Relaxed structures from a DFT study of randomly placed C atoms on Si sites in CoSi2 (Fm-3m); 2.9 per 100 lattice sites, or 4% of the Si sites

They can include metastable forms, forms that only their symmetry keeps from distorting, and reference structures, such as a clean host or a free molecule. Many lattices were held, and may come from another functional. Learned potentials proposed many of the starting structures, and made any amorphous part.

A periodic cell (6 C, 69 Co and 132 Si atoms), relaxed in PBEsol with the lattice free:
207
Lattice="5.2512 -7.9718 7.9181 -10.5091 -7.9087 -2.5713 7.9875 -7.9441 -10.6037" pbc="T T T"
Si -1.024 -14.438 -11.856
Co -2.511 -13.194 -10.655
Co 5.267 -10.535 -10.672
Co 0.572 -15.346 -10.177
Co 2.856 -13.6 -10.132
Si -1.152 -17.077 -9.275
Si -1.246 -11.899 -9.255
Si 6.583 -11.895 -9.316
Si 3.98 -11.743 -9.292
Si 3.978 -9.198 -9.278
Si 6.62 -9.206 -9.329
Si 1.529 -17.148 -9.208
Si -3.885 -14.516 -9.232
Si -1.386 -14.548 -9.241
Si 1.403 -11.928 -9.198
C 1.525 -14.225 -8.866
Co 2.963 -15.406 -8.381
Co 4.992 -13.438 -8.253
Co 0.146 -18.417 -7.975
Co 0.1 -13.339 -8.04
Co -2.642 -10.609 -8.005
Co 7.918 -10.542 -7.981
Co 5.293 -7.908 -7.968
Co -2.59 -15.909 -7.887
Co -5.209 -13.209 -7.909
Co 2.669 -10.541 -7.924
Si 1.449 -17.089 -6.666
Si 4.077 -17.147 -6.701
Si 1.45 -14.551 -6.7
Si 6.583 -14.492 -6.711
Si -1.291 -11.936 -6.667
Si 4.01 -11.91 -6.655
Si 6.568 -11.907 -6.697
Si 9.292 -11.867 -6.713
Si 1.323 -19.82 -6.588
Si 3.954 -19.837 -6.591
Si -1.241 -17.212 -6.572
Si -3.926 -14.577 -6.563
Si -1.266 -14.534 -6.609
Si -3.905 -11.895 -6.568
Si 1.337 -11.901 -6.648
Si -3.901 -9.282 -6.601
Si -1.311 -9.288 -6.631
Si 4.003 -9.26 -6.592
Si 6.564 -9.273 -6.625
Si 1.31 -9.226 -6.615
Si 3.936 -6.691 -6.55
Si 4.008 -14.525 -6.538
Si -6.518 -11.885 -6.544
Si 1.325 -6.664 -6.502
Co 2.734 -18.418 -5.372
Co 7.923 -13.19 -5.391
Co 0.116 -15.819 -5.341
Co 5.306 -15.841 -5.312
Co -2.586 -13.24 -5.274
Co 2.684 -13.212 -5.326
Co 0.015 -10.606 -5.337
Co -2.584 -7.922 -5.3
Co 2.783 -23.67 -5.206
Co -5.195 -10.557 -5.212
Co 5.307 -10.647 -5.228
Co 2.645 -8.028 -5.176
Si 9.281 -11.863 -4.207
Si 9.173 -17.243 -4.068
Si 1.337 -11.919 -4.114
Si 1.542 -19.795 -4.024
Si 4.095 -19.813 -4.045
Si 1.355 -17.207 -3.982
Si 6.621 -17.222 -4.017
Si -1.212 -17.025 -3.992
Si 1.38 -14.525 -3.968
Si 6.613 -14.516 -3.999
Si 9.237 -14.496 -3.982
Si 11.849 -14.542 -3.974
Si -1.272 -11.912 -3.963
Si -1.267 -9.251 -3.979
Si 4.033 -17.178 -3.93
Si -3.905 -14.549 -3.925
Si -1.201 -14.471 -3.94
Si 3.995 -14.545 -3.943
Si -3.871 -11.895 -3.909
Si 3.906 -11.912 -3.89
Si 6.691 -11.926 -3.907
Si -6.534 -11.84 -3.854
Si 1.344 -9.386 -3.871
Si 6.702 -9.351 -3.94
Si -3.855 -9.264 -3.892
Si 3.971 -9.332 -3.944
Si -9.204 -9.19 -3.897
Si -6.512 -9.226 -3.891
Si -3.882 -6.667 -3.937
Si -1.271 -6.63 -3.903
Si 1.335 -6.607 -3.926
Si 4.004 -6.625 -3.943
Si 1.357 -3.946 -3.944
Si 6.778 -19.921 -3.731
Co -0.243 -18.835 -3.042
Co 7.924 -15.881 -2.711
Co 5.377 -18.574 -2.637
Co 2.642 -15.874 -2.618
Co -2.521 -15.831 -2.637
Co -5.199 -13.195 -2.578
Co 5.293 -13.201 -2.609
Co 0.186 -13.102 -2.58
Co 5.307 -8.083 -2.638
Co 0.062 -7.986 -2.589
Co -2.658 -5.293 -2.572
Co 2.68 -5.271 -2.62
Co -2.482 -10.605 -2.547
Co -7.856 -10.45 -2.497
Co -5.198 -7.894 -2.534
Co 10.257 -12.854 -2.433
Co 8.354 -10.917 -2.386
Co 2.154 -11.147 -2.133
Si 1.294 -19.895 -1.425
Si -1.267 -17.29 -1.386
Si 1.289 -17.313 -1.432
Si 11.775 -14.503 -1.394
Si -6.471 -6.456 -1.39
Si 3.992 -17.235 -1.341
Si 6.594 -17.16 -1.303
Si 6.58 -14.605 -1.343
Si -3.89 -14.547 -1.264
Si -1.254 -14.529 -1.307
Si 1.365 -14.526 -1.267
Si 3.923 -14.512 -1.29
Si 9.189 -14.548 -1.332
Si 6.688 -11.972 -1.272
Si -3.878 -11.906 -1.251
Si 3.917 -9.359 -1.322
Si -3.876 -9.288 -1.296
Si 6.713 -9.348 -1.34
Si -1.269 -6.644 -1.311
Si 1.352 -6.56 -1.304
Si 4.018 -6.626 -1.341
Si -3.993 -3.999 -1.305
Si -1.299 -3.922 -1.32
Si 1.336 -3.91 -1.311
Si -1.165 -11.905 -1.19
Si 4.051 -11.941 -1.245
Si -6.508 -11.845 -1.241
Si -1.167 -9.341 -1.232
Si -9.233 -9.183 -1.248
Si -6.519 -9.16 -1.151
Si 1.349 -9.234 -1.248
C 0.94 -12.219 -1.13
C 8.946 -12.25 -1.089
Si -3.808 -6.686 -1.15
Co 0.055 -15.96 -0.076
Co 5.209 -15.835 0.009
Co 5.347 -10.597 -0.013
Co 2.675 -7.915 -0.023
Co -0.018 -5.256 0.009
Co 7.873 -13.35 0.059
Co -2.544 -13.212 0.079
Co 2.313 -12.814 0.061
Co -5.141 -10.555 0.149
Co -2.482 -8.116 0.118
Co 0.533 -10.95 0.253
C -3.581 -6.809 1.011
Si -1.252 -14.653 1.317
Si 1.365 -14.614 1.263
Si 3.902 -14.482 1.308
Si 9.206 -11.986 1.275
Si 4.054 -11.916 1.334
Si 3.969 -9.285 1.307
Si 6.642 -9.241 1.301
Si 1.362 -9.087 1.348
Si -1.31 -6.594 1.311
Si 1.337 -6.557 1.313
Si 3.985 -6.601 1.318
Si 1.314 -3.935 1.309
Si -1.261 -17.215 1.367
Si -3.929 -14.552 1.395
Si -1.184 -11.993 1.402
Si 6.601 -11.959 1.354
Si -6.536 -11.9 1.379
Si -1.15 -9.456 1.403
Si -3.858 -11.954 1.452
Si -3.753 -9.37 1.476
C 1.243 -12.145 1.65
Co 2.405 -10.773 2.387
Co 0.12 -13.327 2.598
Co 7.941 -10.611 2.6
Co 5.261 -7.972 2.634
Co 2.646 -5.265 2.629
Co -2.584 -15.872 2.719
Co 5.254 -13.246 2.685
Co -0.016 -7.902 2.655
Co -5.294 -13.225 2.762
Co -2.258 -10.889 3.053
C -0.957 -12.217 3.73
Si 1.299 -12.003 3.942
Si 3.887 -11.921 3.945
Si 1.259 -9.353 3.949
Si 3.881 -9.303 3.906
Si 6.608 -9.279 3.941
Si -1.215 -14.563 3.96
Si -3.828 -14.472 4.034
Si -1.293 -9.109 4.034
Si 1.309 -6.579 3.953
Si 3.928 -6.643 3.956
Co -2.237 -12.814 5.042
Co -0.335 -10.893 5.074
Co 5.222 -10.579 5.242
Co 2.554 -7.97 5.292
Si 3.96 -9.225 6.613

A periodic cell (6 C, 69 Co and 132 Si atoms), relaxed in PBEsol with the lattice free:
207
Lattice="7.9168 7.9321 -5.267 -10.5586 7.9174 -2.6595 0.0337 7.9398 13.2296" pbc="T T T"
Si -3.887 14.529 -6.718
Si -1.338 14.495 -6.575
Co -2.702 13.193 -5.266
Co -0.023 10.518 -5.249
Si -1.345 9.171 -3.951
Si 1.341 9.232 -3.951
Si 3.963 9.215 -3.964
Si 6.633 9.198 -4.045
Si -4.058 9.28 -3.961
Si -1.312 14.56 -3.969
Si 1.29 14.582 -3.987
Si 3.944 6.558 -3.913
Si -4.014 11.885 -3.934
Si -1.324 11.892 -3.93
Si 1.313 11.86 -3.921
Si 4.006 11.934 -3.875
Si -3.906 14.574 -3.921
C -6.275 12.17 -3.741
Co -7.564 10.871 -3.102
Co -5.333 7.84 -2.713
Co 0.064 7.844 -2.651
Co 5.353 7.894 -2.702
Co -2.664 10.534 -2.66
Co 2.69 10.551 -2.625
Co 0.014 13.244 -2.631
Co -5.203 13.253 -2.601
Co -2.596 15.909 -2.618
Co 2.949 4.932 -2.364
Si -9.201 9.233 -1.487
Si -4.048 3.942 -1.386
Si -1.332 6.58 -1.354
Si 6.658 9.232 -1.353
Si -6.59 9.306 -1.424
Si -1.348 3.991 -1.311
Si 1.195 4.028 -1.3
Si -6.561 6.572 -1.263
Si -3.941 6.577 -1.338
Si 1.389 6.551 -1.314
Si 4.061 6.597 -1.297
Si -3.97 9.185 -1.349
Si -1.274 9.233 -1.338
Si 1.36 9.216 -1.337
Si 4.03 9.201 -1.327
Si 4.032 11.761 -1.321
Si -6.542 11.934 -1.35
Si -3.9 11.904 -1.291
Si -1.31 11.889 -1.335
Si 1.432 11.987 -1.321
Si -3.9 14.579 -1.268
Si -1.302 14.57 -1.284
Si 1.287 14.596 -1.326
Si -1.297 17.226 -1.276
Si -3.882 17.22 -1.236
Co 3.118 13.565 -0.374
Co -7.938 7.984 -0.106
Co -5.281 10.568 -0.052
Co -2.669 2.652 -0.019
Co -2.619 7.898 0.007
Co 2.704 7.899 -0.02
Co 5.366 10.548 0.011
Co 0.094 10.621 -0.046
Co -7.883 13.204 -0.029
Co -2.592 13.221 0.037
Co -5.219 5.275 0.077
Co -0.048 5.299 0.053
Co -5.235 15.89 0.054
Co 0.025 15.91 0.062
Co -2.533 18.613 0.125
Si 1.439 3.963 1.23
Si -1.26 9.272 1.249
Si 1.416 14.51 1.237
Si 1.358 6.621 1.297
Si 1.363 9.236 1.299
Si 4.016 9.245 1.328
Si -9.234 9.269 1.279
Si -6.623 9.28 1.286
Si -3.97 9.258 1.269
Si -6.559 11.911 1.307
Si -3.943 11.889 1.317
Si -1.301 11.86 1.322
Si 1.402 11.922 1.277
Si 4.02 11.923 1.298
Si 6.645 11.91 1.332
Si -9.304 11.959 1.253
Si -6.573 14.554 1.336
Si -1.372 4.019 1.359
Si -3.923 6.613 1.401
Si -1.341 6.604 1.403
Si 4.026 6.651 1.377
Si 4.016 14.491 1.437
Si -3.902 14.566 1.382
Si -1.307 14.569 1.352
Si -3.905 17.191 1.362
Si 1.323 17.214 1.393
Si -1.24 17.257 1.427
Si -1.24 19.907 1.517
Co 0.051 2.619 2.488
Co -5.298 7.933 2.618
Co 0.017 7.907 2.629
Co -2.637 10.519 2.634
Co -7.976 10.648 2.596
Co 2.686 10.605 2.602
Co 0.057 13.212 2.583
Co 2.664 15.816 2.641
Co -5.247 13.237 2.668
Co 5.346 13.187 2.745
Co -2.571 15.922 2.732
Co -5.198 18.508 2.719
Co -2.344 21.506 2.934
Co 0.379 18.856 2.974
Co -2.641 5.617 3.104
C -4.066 6.894 3.631
C -1.163 6.841 3.665
Si -1.282 3.852 3.883
Si 1.375 6.636 3.907
Si -3.929 9.145 3.921
Si -1.344 9.147 3.871
Si -6.626 9.287 3.905
Si 1.364 9.268 3.906
Si -9.307 11.946 3.865
Si -6.59 11.9 3.922
Si -3.938 11.873 3.948
Si -1.303 11.886 3.927
Si 3.986 9.283 4.017
Si 1.312 11.854 3.971
Si 3.99 11.854 3.994
Si -6.58 14.547 3.977
Si -3.938 14.542 4.046
Si -1.311 14.47 4.01
Si 1.312 14.491 3.974
Si 3.989 14.547 4.017
Si 1.286 17.038 3.961
Si -6.57 17.15 3.991
Si 3.776 17.215 3.983
Si -1.28 17.276 4.037
Si -3.877 19.902 3.988
Si 6.676 11.92 4.101
Si 6.629 14.442 4.074
Si -3.983 17.129 4.089
Si -1.301 19.884 4.132
Co -2.628 7.417 4.902
Co 2.353 18.788 4.942
Co -0.381 5.603 4.988
Co 5.501 16.197 4.97
Co -0.054 10.477 5.243
Co -8.046 13.277 5.206
Co 2.603 7.95 5.335
Co -5.22 10.497 5.27
Co 2.651 13.199 5.29
Co -0.008 15.841 5.308
Co -2.639 13.119 5.381
Co -2.682 18.527 5.377
Co 0.034 21.102 5.446
Co -5.347 15.793 5.477
Si -1.424 9.076 6.32
Si -6.622 11.888 6.399
Si -9.369 14.652 6.41
Si 1.185 6.641 6.499
Si -3.913 9.122 6.526
Si 3.985 17.228 6.543
Si 1.316 11.84 6.584
Si 3.934 11.858 6.615
Si 1.296 14.513 6.619
Si 3.942 14.559 6.562
Si 6.459 14.678 6.556
Si 1.326 17.211 6.586
Si -1.35 6.642 6.73
Si 1.241 9.242 6.669
Si -3.921 11.761 6.652
Si -1.287 11.796 6.666
Si -6.706 14.44 6.732
Si -4.036 14.383 6.697
Si -1.323 14.511 6.654
Si -6.675 17.132 6.69
Si -1.35 17.131 6.668
Si -4.039 17.234 6.699
Si -4.049 19.837 6.684
Si -1.318 19.793 6.72
Si 1.353 19.826 6.747
Co 5.28 13.285 7.869
Co 2.693 15.868 7.885
Co 2.611 10.5 7.987
Co 0.03 13.17 7.968
Co -2.755 15.818 7.961
Co -2.352 10.112 8.108
Co -5.485 12.774 8.139
Co -0.432 8.257 8.172
Co -5.696 18.707 8.205
Co -8.33 15.452 8.252
Si 3.979 11.91 9.097
Si -3.745 11.75 9.187
Si -4.015 14.401 9.246
Si -6.692 16.913 9.202
Si 1.283 9.219 9.326
Si -1.245 11.805 9.258
Si 1.389 11.922 9.311
Si -6.628 14.352 9.325
Si -1.314 14.534 9.252
Si 1.401 14.493 9.254
C -1.072 9.564 9.468
C -6.788 12.189 9.508
C -9.01 14.217 9.588
Co -10.25 15.622 10.198
Co -2.618 13.14 10.523
Co 0.039 10.594 10.621
Si -1.25 9.283 11.912
Si 1.421 9.422 11.904

A periodic cell (6 C, 69 Co and 132 Si atoms), relaxed in PBEsol with the lattice free:
207
Lattice="10.6103 -2.7447 8.0179 2.5591 13.1851 -0.0548 -5.2092 2.6004 13.1872" pbc="T T T"
Si 1.234 3.908 1.3
Si 1.181 6.462 1.251
Si 1.211 9.182 1.309
Si 3.907 11.83 1.314
Si 1.336 1.285 1.38
Co 2.581 5.232 2.592
Co 2.569 10.494 2.615
Co 2.663 0.005 2.727
Co -0.037 2.609 2.72
Si 3.937 3.929 3.947
Si 3.966 6.557 3.894
Si 6.632 6.58 3.909
Si 1.257 9.147 3.92
Si 3.937 9.187 3.924
Si 1.234 11.828 3.917
Si 3.899 11.815 3.942
Si 6.563 11.835 3.945
Si -1.369 1.252 4.002
Si 1.331 1.319 4.019
Si 1.318 3.944 3.961
Si 1.269 6.536 3.953
Si 6.585 9.188 3.958
Si 3.946 1.34 4.059
Co 5.327 5.233 5.22
Co 2.618 7.852 5.246
Co -0.084 10.482 5.23
Co 5.383 -0.039 5.324
Co 5.269 10.51 5.28
Co 2.547 13.14 5.25
Co 0.025 5.13 5.413
Co 7.905 7.911 5.353
Co 2.528 2.809 5.495
C 1.533 4.324 6.243
Si 6.64 3.889 6.535
Si 3.962 6.524 6.524
Si 3.889 11.805 6.544
Si 1.332 1.218 6.562
Si 4.006 1.325 6.59
Si 6.692 1.299 6.643
Si -1.254 1.376 6.601
C 8.847 1.525 6.552
Si 9.188 3.809 6.612
Si 4.149 3.909 6.591
Si -1.488 3.951 6.625
Si -1.352 6.542 6.648
Si 1.347 6.546 6.579
Si 6.616 6.511 6.581
Si 9.201 6.495 6.638
Si 1.302 9.195 6.564
Si 3.953 9.155 6.569
Si 1.28 11.783 6.585
Si 6.563 11.849 6.605
Si 6.617 -1.35 6.739
Si 6.576 9.25 6.676
Si 9.14 9.196 6.761
Co 0.54 3.194 7.359
Co 2.578 5.026 7.747
Co 8.285 0.132 7.814
Co 10.21 2.125 7.776
Co 2.655 -0.006 7.877
Co 5.281 7.81 7.913
Co 2.655 10.466 7.94
Co 0.042 13.209 7.905
Co 5.38 2.598 8.002
Co 7.906 5.135 7.958
Co 0.071 7.826 7.96
Co 10.406 7.798 8.082
Co 7.667 10.741 8.314
C 6.33 12.111 8.931
Si 1.346 1.421 9.114
Si 3.955 6.427 9.096
Si 6.891 -1.332 9.227
Si 3.99 1.227 9.167
Si -1.211 3.939 9.156
Si 6.552 6.428 9.168
Si -1.328 9.196 9.194
Si 4.048 9.231 9.233
Si -1.306 11.806 9.203
Si 1.334 11.841 9.22
Si 3.987 11.863 9.165
Si 6.622 1.17 9.274
Si -1.252 1.308 9.285
Si 9.185 3.736 9.27
Si 1.379 3.945 9.325
Si 4.056 3.971 9.285
Si 1.447 6.545 9.263
Si -1.329 6.554 9.253
Si 6.591 9.001 9.32
Si 1.415 9.121 9.273
Si 11.872 9.072 9.318
Si 9.344 -1.468 9.368
Si 6.605 3.911 9.396
Si 9.126 6.435 9.41
Si 9.084 9.084 9.371
Si 9.221 1.185 9.562
Co 5.095 -0.437 10.297
Co 5.696 10.865 10.331
Co 2.738 2.614 10.529
Co -2.559 2.652 10.539
Co 0.06 5.254 10.55
Co -2.646 7.875 10.547
Co 0.07 10.452 10.53
Co 2.709 13.232 10.482
Co 10.508 5.036 10.617
Co 10.475 10.395 10.579
Co 7.797 2.494 10.735
Co 3.07 7.657 10.76
Co 5.295 5.6 10.943
Co 7.464 7.465 10.947
Si 4.026 1.188 11.65
Si 4.159 9.37 11.74
Si 1.473 9.159 11.844
Si 1.376 11.845 11.809
Si 4.107 11.987 11.802
Si -1.299 14.433 11.834
Si -1.266 1.281 11.898
Si 1.449 1.32 11.93
Si -3.937 3.936 11.894
Si -1.248 3.933 11.902
Si 1.364 3.927 11.895
Si 4.008 3.886 11.916
Si -3.832 6.538 11.889
Si -1.26 6.568 11.874
Si 1.399 6.559 11.873
Si -1.292 9.181 11.857
Si 6.618 9.328 11.867
Si 9.195 11.739 11.883
Si -1.328 11.76 11.853
Si 6.525 1.118 11.987
Si 9.269 3.73 12.028
Si 6.496 3.856 12.007
Si 9.213 6.372 11.978
Si 9.174 9.037 11.957
Si 9.227 1.183 12.055
C 3.824 6.407 12.097
Si 6.654 11.901 12.097
C 6.772 6.188 12.22
Co 5.381 7.535 12.666
Co 2.853 10.584 13.062
Co 0.066 2.593 13.208
Co -2.595 5.228 13.205
Co 2.733 5.264 13.16
Co 0.084 7.895 13.166
Co -2.722 10.42 13.165
Co 0.011 13.095 13.156
Co -2.626 15.736 13.151
Co 7.875 -0.131 13.321
Co 7.895 5.046 13.29
Co 7.903 10.474 13.285
Co 4.959 2.223 13.423
Co 3.062 0.3 13.491
Si 6.624 6.495 14.439
Si 4.082 6.578 14.393
Si 4.069 9.136 14.365
Si 1.443 9.233 14.435
Si 1.402 11.803 14.437
Si 1.282 1.272 14.523
Si -1.271 3.903 14.518
Si 1.434 3.868 14.524
Si 3.993 3.984 14.485
Si -1.232 6.535 14.504
Si 1.361 6.543 14.499
Si 6.616 9.046 14.484
Si -1.286 9.175 14.48
Si -1.332 11.766 14.462
Si 4.081 11.867 14.498
Si 1.287 14.444 14.501
Si 6.577 3.722 14.597
Si 9.294 6.367 14.616
Si 9.297 9.143 14.59
Si 6.553 1.157 14.655
Si 9.235 11.723 14.665
Si 6.667 11.83 14.66
C 4.396 0.891 14.754
Co 3.124 2.156 15.461
Co 2.773 7.872 15.729
Co 0.083 5.174 15.849
Co 5.323 5.195 15.796
Co 7.943 7.772 15.819
Co 5.317 10.405 15.79
Co 0.083 10.495 15.766
Co 2.679 13.12 15.806
Co 7.853 2.493 16.011
Co 5.351 -0.082 16.099
Si 3.986 3.775 17.028
Si 1.408 3.831 17.094
Si 1.438 6.546 17.088
Si 4.014 6.523 17.11
Si 3.992 11.759 17.134
Si 1.494 1.215 17.16
Si 6.666 6.454 17.194
Si 4.012 9.143 17.203
Si 6.632 9.085 17.189
Si 6.541 3.864 17.293
Si 6.59 11.687 17.269
Si 9.248 11.692 17.269
Si 6.618 1.243 17.403
Si 4.047 1.259 17.4
Co 2.738 5.116 18.381
Co 5.312 7.751 18.526
Co 7.938 10.352 18.57
Co 5.245 13.047 18.581
Co 4.914 2.892 18.98
Si 4.079 1.021 19.945
Si 6.556 6.375 19.867
Si 6.591 9.07 19.904
Si 6.594 11.645 19.892
